Relaxed point defects in Ca3Ga2In4As6 (C2/m)

Each is one defect in a periodic cell, named by the atoms that it adds and removes. Nearby atoms may have rearranged, and its site needn't be the most stable one. Unless it was free, the lattice is the bulk crystal's, which may come from another functional.

As in place of one In atom (As25Ca12Ga8In15, charge -1, atomic moments summing to 0.5 μB), relaxed in r2SCAN:
60
Lattice="5.957 -6.1845 -8.6996 5.957 6.1845 -8.6996 8.329 -6.1845 8.6935" pbc="T T T"
In 10.734 -2.059 -14.433
In 10.743 -2.051 -11.694
As 8.285 -1.94 -10.604
As 8.281 1.953 -10.556
As 11.835 -4.224 -10.538
As 12.036 -0.003 -10.537
Ca 16.681 -4.086 -8.697
Ca 9.477 -4.036 -8.665
Ca 13.109 -2.107 -8.714
Ca 6.058 -2.089 -8.616
Ca 9.474 -0.042 -8.646
As 10.545 -6.186 -6.825
As 17.701 -6.205 -6.85
As 7.182 -4.455 -6.791
As 14.351 -4.238 -6.834
As 10.874 -1.937 -6.782
As 6.962 0.167 -6.817
As 10.769 1.942 -6.818
As 7.228 4.238 -6.829
As 8.305 -2.101 -6.349
In 11.874 -8.24 -5.724
In 4.761 -4.156 -5.704
In 11.904 -4.161 -5.694
In 15.486 -2.057 -5.732
In 8.323 2.098 -5.679
Ga 15.482 -6.189 -5.633
Ga 4.765 0.031 -5.599
Ga 11.924 0.026 -5.567
Ga 8.33 -6.258 -5.537
In 8.364 -2.065 -3.362
Ga 15.474 -6.171 -3.084
In 11.921 -8.235 -2.979
Ga 8.348 -6.201 -3.003
In 11.894 -4.164 -2.959
In 4.777 -4.114 -2.969
In 15.487 -2.05 -2.992
Ga 4.758 -0.006 -3.05
Ga 11.882 0.04 -3.025
In 8.349 2.062 -2.945
As 9.447 -4.215 -1.871
As 13.024 -1.96 -1.888
As 5.949 -1.949 -1.91
As 2.518 0.01 -1.851
As 9.633 -0.027 -1.883
As 13.057 -10.388 -1.834
As 9.495 -8.148 -1.808
As 13.259 -6.202 -1.84
Ca 10.73 -6.184 -0.001
Ca 7.133 -4.067 -0.012
Ca 14.257 -4.039 -0.025
Ca 3.58 -2.105 -0.026
Ca 10.671 -2.114 -0.028
Ca 7.145 -0.013 -0.018
Ca 14.257 -0.037 -0.045
As 11.996 -8.13 1.883
As 8.182 -6.184 1.868
As 11.936 -4.212 1.861
As 8.371 -1.944 1.883
In 9.506 -4.116 2.975
In 9.527 -4.125 5.71

As in place of one In atom (As25Ca12Ga8In15, charge -3, atomic moments summing to 0.6 μB), loosely relaxed in r2SCAN:
60
Lattice="5.957 -6.1845 -8.6996 5.957 6.1845 -8.6996 8.329 -6.1845 8.6935" pbc="T T T"
In 10.717 -2.093 -11.701
As 12.092 -0.04 -10.604
As 11.811 -4.256 -10.536
As 8.286 -1.953 -10.536
As 8.273 1.927 -10.538
Ca 16.692 -4.151 -8.748
Ca 13.164 -2.142 -8.704
Ca 9.721 -0.053 -8.72
Ca 6.001 -6.181 -8.535
Ca 9.498 -3.967 -8.472
Ca 6.22 -1.943 -8.27
As 10.848 1.952 -6.873
As 17.726 -6.271 -6.847
As 10.579 -6.21 -6.841
As 14.413 -4.325 -6.847
As 10.989 -2.055 -6.811
As 7.276 4.127 -6.795
As 6.392 0.479 -6.75
As 7.218 -4.249 -6.65
As 8.387 -0.994 -6.345
In 4.815 4.033 -5.753
In 11.876 -8.247 -5.709
Ga 8.278 -6.239 -5.67
In 4.761 -4.204 -5.724
In 11.984 -4.205 -5.708
In 15.439 -2.11 -5.714
Ga 11.934 -0.056 -5.659
In 8.417 1.808 -5.698
Ga 15.527 -6.236 -5.623
Ga 4.426 -0.003 -5.468
In 8.361 -2.077 -3.663
Ga 8.397 -6.222 -3.118
Ga 15.483 -6.213 -3.064
Ga 11.871 0.039 -3.088
In 11.961 -8.287 -2.961
In 11.944 -4.196 -2.966
In 4.759 -4.143 -2.991
In 15.482 -2.029 -2.957
Ga 4.646 -0.039 -2.957
In 8.34 2.003 -2.969
As 9.463 -4.23 -1.961
As 5.965 -1.979 -1.974
As 9.501 -8.188 -1.861
As 13.005 -1.924 -1.892
As 9.622 -0.097 -1.928
As 13.06 -10.443 -1.823
As 13.283 -6.256 -1.813
As 2.455 0.019 -1.717
Ca 7.188 -4.08 -0.071
Ca 14.195 -3.948 -0.145
Ca 7.136 -0.042 -0.064
Ca 10.728 -6.218 -0.029
Ca 3.603 -2.139 -0.006
Ca 10.644 -2.133 -0.047
As 11.811 -4.212 1.844
As 11.907 -8.196 1.895
As 8.231 -6.182 1.862
As 8.346 -1.936 1.872
In 9.449 -4.087 3.003
In 9.519 -4.127 5.755

As in place of one Ga atom (As25Ca12Ga7In16, charge -2), loosely relaxed in r2SCAN:
60
Lattice="5.957 -6.1845 -8.6996 5.957 6.1845 -8.6996 8.329 -6.1845 8.6935" pbc="T T T"
In 10.841 -1.964 -14.414
In 10.757 -1.983 -11.666
As 11.886 -4.205 -10.62
As 8.291 -1.939 -10.562
As 8.279 1.944 -10.566
As 11.937 0.009 -10.313
Ca 9.618 -4.11 -8.744
Ca 16.7 -4.076 -8.677
Ca 13.117 -2.105 -8.657
Ca 9.481 0.002 -8.604
As 10.733 -6.192 -7.065
As 7.233 -4.089 -7.097
As 7.197 4.1 -7.045
As 17.727 -6.196 -6.869
As 14.378 -4.228 -6.82
As 10.801 -1.968 -6.816
As 7.021 0.003 -6.806
As 10.794 1.961 -6.814
In 11.871 -8.155 -5.772
In 11.871 -4.226 -5.77
In 4.977 -4.333 -5.683
In 8.337 -2.092 -5.748
In 15.526 -2.069 -5.72
In 8.34 2.093 -5.738
Ga 15.503 -6.188 -5.642
Ga 4.765 -0.016 -5.639
Ga 11.924 -0.007 -5.646
As 7.5 -6.16 -5.475
Ga 15.499 -6.183 -3.095
Ga 4.785 0.008 -3.103
Ga 11.908 -0.003 -3.119
In 11.865 -8.234 -3.026
Ga 8.204 -6.154 -2.954
In 4.788 -4.166 -2.954
In 11.87 -4.136 -3.026
In 8.369 -2.09 -3.004
In 15.492 -2.065 -2.993
In 8.383 2.101 -2.997
As 13.024 -10.418 -1.913
As 13.229 -6.187 -1.919
As 5.922 -1.957 -1.907
As 13.027 -1.956 -1.91
As 2.541 0 -1.894
As 9.691 0 -1.91
As 9.477 -8.136 -1.784
As 9.484 -4.207 -1.775
Ca 14.24 -8.234 -0.05
Ca 14.237 -4.13 -0.058
Ca 7.155 -4.068 0.044
Ca 3.636 -2.08 -0.025
Ca 10.739 -2.106 0.014
Ca 7.206 0.006 -0.046
Ca 10.727 -6.197 0.063
As 12.009 -8.187 1.916
As 8.218 -6.185 1.892
As 11.987 -4.223 1.901
As 8.421 -1.958 1.883
In 9.554 -4.123 2.988
In 9.536 -4.11 5.717
Ca 8.344 -6.183 8.654

As in place of one Ga atom (As25Ca12Ga7In16, charge -4), relaxed in r2SCAN:
60
Lattice="5.957 -6.1845 -8.6996 5.957 6.1845 -8.6996 8.329 -6.1845 8.6935" pbc="T T T"
In 10.762 -2.057 -11.731
As 8.29 1.873 -10.656
As 11.844 -4.244 -10.596
As 8.3 -1.968 -10.614
As 11.883 -0.034 -10.325
Ca 9.52 -4.175 -8.691
Ca 16.743 -4.193 -8.601
Ca 13.025 -2.187 -8.59
Ca 9.403 -0.008 -8.529
As 10.919 -6.278 -7.268
As 7.019 4.023 -7.329
As 7.157 -4.225 -7.099
As 17.739 -6.244 -6.783
As 14.344 -4.288 -6.818
As 10.729 -2.011 -6.784
As 7.034 -0.021 -6.83
As 10.679 2.023 -6.779
In 11.811 -4.306 -5.781
In 4.911 -4.204 -5.787
In 8.197 -2.175 -5.824
In 4.925 4.078 -5.795
In 15.456 -2.116 -5.731
Ga 4.881 -0.061 -5.661
Ga 15.477 -6.231 -5.631
Ga 11.823 0.02 -5.622
In 8.666 3.459 -5.398
As 9.133 -6.363 -4.679
In 11.247 -7.62 -3.34
Ga 15.421 -6.248 -3.107
In 8.348 -2.184 -3.063
Ga 4.779 -0.03 -3.124
Ga 11.934 0.053 -3.105
In 4.813 -4.215 -3.04
In 11.809 -4.131 -3.025
In 15.466 -2.109 -3.001
In 8.348 2.074 -3.024
Ga 8.297 -6.319 -2.459
As 12.938 -10.356 -1.955
As 13.123 -6.222 -1.954
As 13.007 -1.958 -1.955
As 9.67 -0.051 -1.985
As 2.529 -0.028 -1.957
As 5.898 -2.022 -1.922
As 9.481 -4.183 -1.617
As 9.491 -8.321 -1.422
Ca 7.308 -0.045 -0.182
Ca 14.225 -8.301 -0.052
Ca 14.251 -4.293 -0.094
Ca 3.548 -2.108 -0.061
Ca 10.827 -2.126 0.018
Ca 10.722 -6.23 0.124
Ca 7.083 -4.072 0.079
As 8.552 -2.007 1.789
As 11.962 -8.196 1.942
As 8.141 -6.209 1.889
As 11.989 -4.294 1.916
In 6.14 -2.068 2.842
In 9.555 -4.188 3
In 9.426 -4.125 5.735
Ca 8.327 -6.154 8.566

As in place of one Ga atom (As25Ca12Ga7In16, charge -6), relaxed in r2SCAN:
60
Lattice="5.957 -6.1845 -8.6996 5.957 6.1845 -8.6996 8.329 -6.1845 8.6935" pbc="T T T"
In 11.737 -1.182 -14.165
In 10.736 -2.057 -11.75
As 11.908 -4.251 -10.677
As 8.304 1.879 -10.678
As 8.295 -1.941 -10.621
As 11.885 -0.008 -10.251
Ca 9.489 -4.172 -8.811
Ca 13.048 -2.206 -8.661
Ca 9.391 0.032 -8.555
Ca 16.721 -4.135 -8.546
As 7.013 3.897 -7.477
As 10.872 -6.2 -7.28
As 7.094 -4.147 -7.203
As 10.673 -2.099 -7.027
As 10.656 2.175 -7.031
As 17.848 -6.204 -6.771
As 14.324 -4.282 -6.795
As 7.055 0.02 -6.736
In 8.244 -2.198 -5.855
In 11.883 -8.136 -5.85
In 11.75 -4.237 -5.819
In 4.885 -4.077 -5.795
Ga 15.551 -6.231 -5.659
In 15.346 -2.049 -5.706
Ga 4.796 0.03 -5.693
Ga 11.541 0.052 -5.657
In 8.657 3.321 -5.518
As 8.267 -6.399 -4.867
Ga 15.486 -6.224 -3.152
Ga 4.787 -0.014 -3.176
In 11.763 -8.316 -3.055
In 8.455 -2.117 -3.076
Ga 12.151 -0.03 -3.114
In 8.464 1.959 -3.089
In 4.859 -4.217 -3.028
In 11.803 -4.168 -3.034
In 15.374 -2.141 -2.968
Ga 8.26 -6.299 -2.512
As 13.173 -6.268 -2.048
As 5.951 -1.98 -1.981
As 2.469 -0.001 -2.027
As 9.795 -0.086 -1.861
As 12.996 -10.263 -1.719
As 9.478 -4.203 -1.664
As 13.001 -2.168 -1.746
As 9.52 -8.276 -1.559
Ca 3.553 -2.02 -0.186
Ca 7.307 -0.033 -0.185
Ca 14.132 -4.383 -0.068
Ca 14.254 -0.011 -0.141
Ca 14.215 -8.173 0.031
Ca 7.092 -4.026 0.057
Ca 10.618 -6.205 0.175
Ca 10.838 -2.179 0.189
As 8.022 -6.221 1.844
As 8.44 -1.987 1.874
As 11.887 -8.139 1.976
As 11.934 -4.247 1.953
In 9.491 -4.248 2.962
In 9.392 -4.073 5.704

As in place of one Ga atom (As25Ca12Ga7In16, charge -1, atomic moments summing to 0.5 μB), loosely relaxed in r2SCAN:
60
Lattice="5.957 -6.1845 -8.6996 5.957 6.1845 -8.6996 8.329 -6.1845 8.6935" pbc="T T T"
In 10.746 -2.047 -14.436
In 10.752 -2.017 -11.683
As 11.883 -4.217 -10.608
As 8.301 -1.95 -10.553
As 8.295 1.95 -10.561
As 11.985 0.007 -10.41
Ca 9.607 -4.112 -8.717
Ca 16.694 -4.088 -8.701
Ca 13.122 -2.115 -8.679
Ca 9.517 0.001 -8.639
As 10.672 -6.19 -6.993
As 17.734 -6.193 -6.868
As 7.236 -4.173 -6.948
As 7.214 4.165 -6.933
As 14.386 -4.231 -6.834
As 10.812 -1.961 -6.826
As 7.026 0 -6.835
As 10.808 1.954 -6.822
In 11.885 -8.164 -5.777
In 11.886 -4.215 -5.777
In 4.819 -4.177 -5.727
In 8.361 -2.072 -5.744
In 15.502 -2.063 -5.728
In 8.36 2.068 -5.737
Ga 15.507 -6.19 -5.643
Ga 4.784 -0.012 -5.64
Ga 11.939 -0.007 -5.64
As 7.277 -6.18 -5.341
Ga 15.506 -6.184 -3.082
Ga 4.786 0.005 -3.096
Ga 11.925 0 -3.1
In 11.915 -8.235 -3.033
In 4.791 -4.143 -2.979
In 11.92 -4.133 -3.034
In 8.364 -2.059 -3.004
In 15.507 -2.061 -2.993
In 8.372 2.072 -2.998
Ga 8.283 -6.169 -2.934
As 13.047 -10.412 -1.893
As 13.249 -6.186 -1.896
As 5.925 -1.953 -1.9
As 13.049 -1.958 -1.894
As 2.549 0 -1.887
As 9.698 0.002 -1.898
As 9.49 -8.14 -1.837
As 9.494 -4.209 -1.837
Ca 14.263 -8.257 -0.038
Ca 10.727 -6.183 0.007
Ca 7.159 -4.065 0.023
Ca 14.26 -4.111 -0.047
Ca 3.639 -2.078 -0.008
Ca 10.733 -2.095 -0.01
Ca 7.168 0.004 -0.009
As 11.978 -8.139 1.864
As 8.216 -6.186 1.863
As 11.973 -4.253 1.865
As 8.429 -1.958 1.868
In 9.54 -4.13 2.977
In 9.55 -4.116 5.713
Ca 8.358 -6.188 8.648

One Ca vacancy (As60Ca29Ga20In40, charge -2), relaxed in r2SCAN:
149
Lattice="4.7575 -12.369 8.695 -4.7575 -12.369 -8.695 13.1001 6.1845 -8.7026" pbc="T T T"
In 7.15 -8.233 -14.417
Ga 7.156 -12.362 -11.761
Ga 10.725 -6.219 -11.758
In 10.777 -10.376 -11.677
In 3.566 -10.305 -11.671
In 7.168 -8.25 -11.677
In 7.155 -4.127 -11.712
In 10.723 -2.053 -11.717
As 8.289 -14.315 -10.57
As 4.902 -12.365 -10.563
As 1.121 -10.406 -10.562
As 8.295 -10.418 -10.564
As 11.859 -8.159 -10.551
As 4.71 -8.138 -10.565
As 8.47 -6.184 -10.56
As 4.705 -4.23 -10.565
As 11.849 -4.235 -10.572
As 8.279 -1.954 -10.565
As 12.045 0.001 -10.568
As 12.064 -12.383 -10.524
Ca 13.099 -18.491 -8.7
Ca 9.599 -16.413 -8.692
Ca 5.977 -14.466 -8.692
Ca 2.365 -12.362 -8.693
Ca 9.606 -12.39 -8.715
Ca 5.974 -10.281 -8.698
Ca -1.255 -10.229 -8.702
Ca 2.365 -8.283 -8.707
Ca 9.537 -8.294 -8.709
Ca 5.961 -6.184 -8.713
Ca 9.53 -4.083 -8.717
Ca 5.95 -2.1 -8.717
Ca 9.534 0.001 -8.718
As 10.816 -14.319 -6.877
As 10.586 -18.549 -6.825
As 7.226 -16.593 -6.836
As -3.512 -14.318 -6.834
As 3.634 -14.323 -6.834
As -0.136 -12.369 -6.835
As 7.023 -12.377 -6.827
As -3.475 -10.478 -6.782
As 3.634 -10.42 -6.832
As 10.774 -10.414 -6.826
As 0.052 -8.137 -6.826
As 7.207 -8.138 -6.833
As 3.434 -6.189 -6.836
As 10.579 -6.186 -6.837
As 7.206 -4.234 -6.835
As 10.778 -1.954 -6.833
As 7.014 -0.005 -6.838
As 10.778 1.95 -6.833
In 11.938 -16.458 -5.762
In -2.444 -8.251 -5.761
In -2.393 -16.482 -5.707
In 4.782 -16.495 -5.723
In 1.179 -14.42 -5.721
In 8.422 -14.423 -5.731
Ga 11.936 -12.398 -5.667
In 1.172 -10.314 -5.724
In 8.336 -10.321 -5.721
In 4.756 -8.245 -5.722
In 11.908 -8.248 -5.72
In 4.755 -4.132 -5.721
In 11.908 -4.133 -5.718
In 8.333 -2.059 -5.719
In 8.334 2.056 -5.716
Ga 8.35 -18.55 -5.629
Ga -2.375 -12.37 -5.598
Ga 4.784 -12.378 -5.634
Ga 1.183 -6.188 -5.635
Ga 8.344 -6.189 -5.63
Ga 4.77 -0.001 -5.631
Ga 11.92 -0.002 -5.627
Ga 8.314 -18.549 -3.069
Ga 4.754 -12.366 -3.073
Ga 11.905 -12.369 -3.101
Ga 1.18 -6.177 -3.074
Ga 8.331 -6.177 -3.069
Ga 15.476 -6.177 -3.101
Ga 4.752 0.016 -3.07
In 4.678 -20.601 -2.97
Ga 1.169 -18.576 -3.031
In 4.768 -16.498 -2.984
In 1.193 -14.426 -2.981
In 8.325 -14.424 -2.999
In 1.193 -10.311 -2.984
In 8.342 -10.308 -2.983
In 15.494 -10.29 -2.994
In 4.766 -8.237 -2.983
In 11.922 -8.229 -2.979
In 4.765 -4.123 -2.981
In 11.933 -4.124 -2.978
In 8.342 -2.052 -2.98
In 1.188 -2.043 -2.979
In 15.542 -2.061 -2.94
As 6.075 -18.559 -1.874
As 2.328 -16.595 -1.878
As 5.884 -14.317 -1.861
As 2.517 -12.363 -1.864
As 9.66 -12.366 -1.873
As 5.891 -10.411 -1.867
As 13.036 -10.413 -1.872
As 2.322 -8.133 -1.868
As 9.466 -8.131 -1.867
As 16.612 -8.129 -1.862
As 6.088 -6.181 -1.865
As 13.237 -6.18 -1.865
As 16.576 -4.289 -1.917
As 2.322 -4.228 -1.867
As 9.471 -4.227 -1.869
As 5.891 -1.949 -1.87
As 2.516 0.009 -1.877
As 2.285 -20.501 -1.822
Ca 3.496 -18.573 0.013
Ca 0.002 -16.496 0
Ca 7.124 -16.463 -0.012
Ca 3.56 -14.479 0.005
Ca 0.002 -12.38 -0.001
Ca 7.141 -12.369 0.001
Ca 3.572 -10.268 0.016
Ca 10.715 -10.27 -0.008
Ca -0.002 -8.29 -0.001
Ca 7.145 -8.282 0.017
Ca 14.298 -8.272 -0.008
Ca 3.564 -6.184 0.019
Ca 10.734 -6.177 0.002
Ca 0 -4.075 0.003
Ca 7.148 -4.087 0.01
Ca 3.559 -2.087 0.004
As 1.037 -18.574 1.82
As 4.806 -16.607 1.863
As 1.243 -14.346 1.852
As 8.388 -14.326 1.865
As 4.629 -12.374 1.858
As 1.25 -10.422 1.868
As 8.391 -10.418 1.861
As 4.821 -8.139 1.867
As 11.973 -8.139 1.858
As 1.055 -6.19 1.867
As 8.204 -6.183 1.867
As 4.823 -4.233 1.863
In 2.326 -16.567 2.975
In 5.928 -14.439 2.976
In 5.942 -10.317 3.01
In 2.375 -8.245 3.016
In 9.529 -8.245 2.992
Ga 2.375 -12.407 3.06
Ga 5.958 -6.187 3.096
In 5.919 -10.268 5.755

Ga in place of one As atom (As59Ca30Ga21In40, charge -2), relaxed in r2SCAN:
150
Lattice="4.7575 -12.369 8.695 -4.7575 -12.369 -8.695 13.1001 6.1845 -8.7026" pbc="T T T"
Ca 8.335 -6.183 -17.357
In 7.154 -8.242 -14.431
Ga 7.149 -12.366 -11.778
Ga 10.733 -6.216 -11.844
In 7.119 -4.123 -11.781
In 10.753 -2.013 -11.779
In 3.582 -10.308 -11.683
In 10.748 -10.33 -11.676
In 7.164 -8.227 -11.693
As 8.283 -14.322 -10.575
As 4.908 -12.367 -10.572
As 12.06 -12.387 -10.56
As 1.14 -10.419 -10.577
As 8.282 -10.416 -10.578
As 4.709 -8.138 -10.573
As 8.472 -6.171 -10.595
As 4.687 -4.228 -10.55
As 11.845 -4.221 -10.595
As 8.289 -1.962 -10.601
As 12.066 0.025 -10.553
As 11.864 -8.162 -10.545
Ca 9.53 -4.081 -8.767
Ca 9.558 -16.455 -8.677
Ca 5.966 -14.47 -8.706
Ca 2.366 -12.372 -8.685
Ca 9.539 -12.37 -8.705
Ca -1.184 -10.264 -8.67
Ca 5.959 -10.266 -8.712
Ca 2.381 -8.277 -8.697
Ca 9.528 -8.27 -8.739
Ca 5.98 -6.175 -8.737
Ca 5.97 -2.106 -8.741
Ca 9.543 -0.01 -8.744
Ca 13.129 -14.504 -8.628
Ga -3.496 -10.429 -6.963
As 10.579 -6.179 -6.855
As 7.224 -4.23 -6.852
As 10.781 -1.959 -6.85
As 7.025 -0.011 -6.861
As 10.544 -18.576 -6.822
As 7.212 -16.607 -6.838
As -3.5 -14.369 -6.831
As 3.652 -14.337 -6.839
As 10.738 -14.306 -6.833
As -0.095 -12.393 -6.835
As 6.998 -12.363 -6.841
As 3.637 -10.411 -6.841
As 10.77 -10.405 -6.84
As 0.097 -8.104 -6.823
As 7.209 -8.134 -6.847
As 3.465 -6.174 -6.84
As 10.778 1.938 -6.847
In 12.032 -16.505 -5.829
In -2.442 -8.352 -5.819
In -2.394 -16.513 -5.713
In 4.772 -16.504 -5.719
In 1.197 -14.424 -5.718
In 8.33 -14.42 -5.72
Ga 11.916 -12.373 -5.654
Ga -2.442 -12.262 -5.712
In 1.172 -10.307 -5.733
In 8.33 -10.311 -5.731
In 4.764 -8.241 -5.727
In 11.902 -8.234 -5.735
In 4.782 -4.126 -5.729
In 11.905 -4.132 -5.733
In 8.341 -2.06 -5.73
In 8.34 2.045 -5.727
Ga 8.343 -18.573 -5.63
Ga 4.765 -12.367 -5.643
Ga 1.22 -6.188 -5.635
Ga 8.346 -6.186 -5.645
Ga 4.788 -0.011 -5.649
Ga 11.918 -0.012 -5.646
Ga 1.189 -18.55 -3.078
Ga 8.322 -18.545 -3.07
Ga 4.75 -12.366 -3.082
Ga 11.906 -12.381 -3.091
Ga 1.19 -6.167 -3.074
Ga 8.33 -6.183 -3.083
Ga 15.473 -6.177 -3.087
Ga 4.765 -0.002 -3.092
In 4.759 -20.608 -2.98
In 4.768 -16.498 -2.981
In 1.192 -14.433 -2.979
In 8.335 -14.432 -2.985
In 1.182 -10.309 -2.994
In 8.34 -10.312 -2.994
In 15.501 -10.302 -2.984
In 4.768 -8.238 -2.99
In 11.92 -8.236 -2.995
In 4.775 -4.123 -2.99
In 11.921 -4.127 -2.993
In 8.342 -2.05 -2.99
In 15.498 -2.065 -2.984
In 1.208 -2.045 -2.98
As 2.319 -20.485 -1.88
As 6.081 -18.554 -1.867
As 2.329 -16.603 -1.869
As 5.884 -14.316 -1.871
As 2.518 -12.365 -1.876
As 9.655 -12.364 -1.88
As 5.892 -10.416 -1.877
As 13.036 -10.413 -1.887
As 2.328 -8.135 -1.877
As 9.466 -8.136 -1.879
As 16.613 -8.124 -1.879
As 6.093 -6.184 -1.873
As 13.232 -6.18 -1.874
As 2.338 -4.224 -1.872
As 9.468 -4.232 -1.881
As 16.599 -4.245 -1.887
As 5.902 -1.954 -1.876
As 2.55 -0.005 -1.884
Ca 3.552 -18.563 0.027
Ca 0.006 -16.466 0.006
Ca 7.136 -16.458 -0.004
Ca 3.565 -14.467 -0.003
Ca -0.009 -12.364 -0.036
Ca 7.144 -12.372 -0.009
Ca 3.57 -10.273 -0.007
Ca 10.72 -10.276 -0.014
Ca -0.009 -8.291 -0.033
Ca 7.143 -8.288 -0.004
Ca 14.293 -8.281 -0.005
Ca 3.566 -6.185 -0.001
Ca 10.722 -6.188 -0.008
Ca 0.019 -4.073 0.01
Ca 7.143 -4.085 -0.004
Ca 3.566 -2.081 0.019
As 8.402 -14.327 1.846
As 1.061 -18.512 1.873
As 4.822 -16.597 1.865
As 1.248 -14.307 1.853
As 4.63 -12.369 1.86
As 1.25 -10.422 1.851
As 8.387 -10.422 1.855
As 11.951 -8.152 1.857
As 4.825 -8.146 1.863
As 1.058 -6.211 1.855
As 8.203 -6.189 1.855
As 4.822 -4.235 1.858
In 2.367 -16.489 2.984
In 5.953 -14.429 2.976
In 5.947 -10.319 3.006
In 2.372 -8.254 2.982
In 9.514 -8.254 2.978
Ga 2.381 -12.375 3.061
Ga 5.956 -6.182 3.06
In 5.961 -10.312 5.753

Ca in place of one Ga atom (As60Ca31Ga19In40, charge -1), relaxed in r2SCAN:
150
Lattice="4.7575 -12.369 8.695 -4.7575 -12.369 -8.695 13.1001 6.1845 -8.7026" pbc="T T T"
In 7.19 -8.25 -14.427
Ga 7.168 -12.349 -11.749
In 3.603 -10.299 -11.679
In 10.735 -10.223 -11.672
In 7.196 -8.196 -11.659
In 7.197 -4.17 -11.66
In 10.734 -2.139 -11.676
Ga 10.709 -6.18 -11.465
As 4.933 -12.355 -10.555
As 12.032 -12.319 -10.597
As 1.146 -10.405 -10.595
As 4.722 -8.131 -10.565
As 4.722 -4.232 -10.568
As 12.028 -0.045 -10.6
As 8.288 -14.309 -10.538
As 8.291 -10.397 -10.547
As 8.289 -1.971 -10.548
As 11.899 -8.203 -10.346
As 8.379 -6.185 -10.335
As 11.9 -4.158 -10.348
Ca 13.066 -14.399 -8.754
Ca 13.065 2.031 -8.757
Ca 9.547 -16.451 -8.675
Ca 5.966 -14.468 -8.673
Ca 2.459 -12.366 -8.743
Ca 9.536 -12.354 -8.679
Ca -1.18 -10.253 -8.74
Ca 5.97 -10.248 -8.678
Ca 2.385 -8.3 -8.7
Ca 5.965 -2.118 -8.69
Ca 9.537 -0.014 -8.685
Ca 13.122 -10.294 -8.627
Ca 9.532 -8.29 -8.627
Ca 5.928 -6.186 -8.624
Ca 13.113 -6.182 -8.639
Ca 9.533 -4.078 -8.632
Ca 13.12 -2.071 -8.627
As -3.606 -14.478 -7.074
As 0.074 -12.367 -7.075
As -3.602 -10.267 -7.075
As 10.594 -18.556 -6.817
As 7.221 -16.605 -6.819
As 3.652 -14.333 -6.8
As 10.769 -14.318 -6.799
As 7.013 -12.364 -6.818
As 3.65 -10.404 -6.803
As 10.778 -10.429 -6.778
As 0.059 -8.152 -6.834
As 7.209 -8.143 -6.773
As 3.425 -6.197 -6.825
As 10.592 -6.183 -6.778
As 7.204 -4.222 -6.784
As 10.783 -1.94 -6.785
As 7.011 -0.008 -6.832
As 10.771 1.946 -6.81
In 4.775 -16.503 -5.707
In 11.95 -16.495 -5.733
In -2.402 -16.44 -5.727
In 1.177 -14.386 -5.731
In 8.328 -14.42 -5.704
In 1.177 -10.35 -5.731
In 8.328 -10.325 -5.678
In -2.402 -8.301 -5.731
In 4.757 -8.243 -5.69
In 11.917 -8.248 -5.691
In 4.745 -4.136 -5.71
In 11.918 -4.12 -5.689
In 8.331 -2.044 -5.69
In 8.332 2.046 -5.715
Ga 8.358 -18.558 -5.619
Ca -2.362 -12.372 -5.617
Ga 4.775 -12.369 -5.615
Ga 11.922 -12.381 -5.596
Ga 1.184 -6.206 -5.631
Ga 8.346 -6.182 -5.595
Ga 4.773 -0.008 -5.63
Ga 11.924 0.011 -5.602
Ga 1.185 -18.531 -3.08
Ga 8.338 -18.548 -3.063
Ga 4.75 -12.362 -3.06
Ga 1.182 -6.199 -3.08
Ga 15.471 -6.178 -3.075
Ga 4.763 0.004 -3.081
In 4.778 -20.594 -2.999
In 4.768 -16.495 -2.973
In 1.144 -14.405 -2.965
In 8.344 -14.428 -2.969
Ga 11.911 -12.384 -3.044
In 1.145 -10.321 -2.964
In 15.48 -10.328 -2.982
In 4.762 -8.236 -2.959
In 11.922 -8.243 -2.957
Ga 8.332 -6.18 -3.046
In 4.773 -4.137 -2.985
In 11.923 -4.119 -2.956
In 1.192 -2.063 -2.984
In 8.358 -2.046 -2.965
In 15.481 -2.035 -2.978
In 8.344 -10.32 -2.949
As 2.327 -20.485 -1.898
As 6.094 -18.552 -1.861
As 2.317 -16.586 -1.874
As 5.892 -14.317 -1.859
As 2.51 -12.364 -1.861
As 2.312 -8.144 -1.865
As 16.596 -8.141 -1.89
As 2.321 -4.249 -1.891
As 16.598 -4.222 -1.887
As 5.9 -1.957 -1.889
As 2.519 0.002 -1.895
As 9.667 -12.378 -1.841
As 5.889 -10.415 -1.848
As 13.043 -10.424 -1.848
As 9.47 -8.137 -1.848
As 6.09 -6.18 -1.846
As 13.243 -6.181 -1.849
As 9.47 -4.225 -1.847
Ca 3.568 -18.558 -0.002
Ca 7.147 -16.454 -0.007
Ca 3.564 -14.469 -0.001
Ca 7.142 -12.371 0.009
Ca 3.562 -10.267 0.006
Ca 10.722 -10.27 0.011
Ca 7.142 -8.284 0.009
Ca 14.303 -8.287 0.014
Ca 3.564 -6.177 0.007
Ca 10.723 -6.181 0.011
Ca 7.139 -4.067 0.011
Ca 3.574 -2.111 -0.039
As 1.07 -18.564 1.912
As 4.823 -16.61 1.86
As 1.268 -14.321 1.906
As 8.391 -14.329 1.865
As 4.621 -12.371 1.87
As 1.268 -10.416 1.906
As 8.395 -10.417 1.867
As 4.822 -8.13 1.867
As 11.975 -8.138 1.868
As 1.073 -6.176 1.911
As 8.197 -6.176 1.859
As 4.817 -4.218 1.867
In 2.387 -16.504 2.993
In 5.942 -14.434 2.977
In 5.945 -10.31 2.978
In 2.385 -8.237 2.998
In 9.52 -8.234 2.967
Ga 2.393 -12.369 3.095
Ga 5.953 -6.168 3.062
In 5.952 -10.301 5.711
Ca 4.742 -12.37 8.652
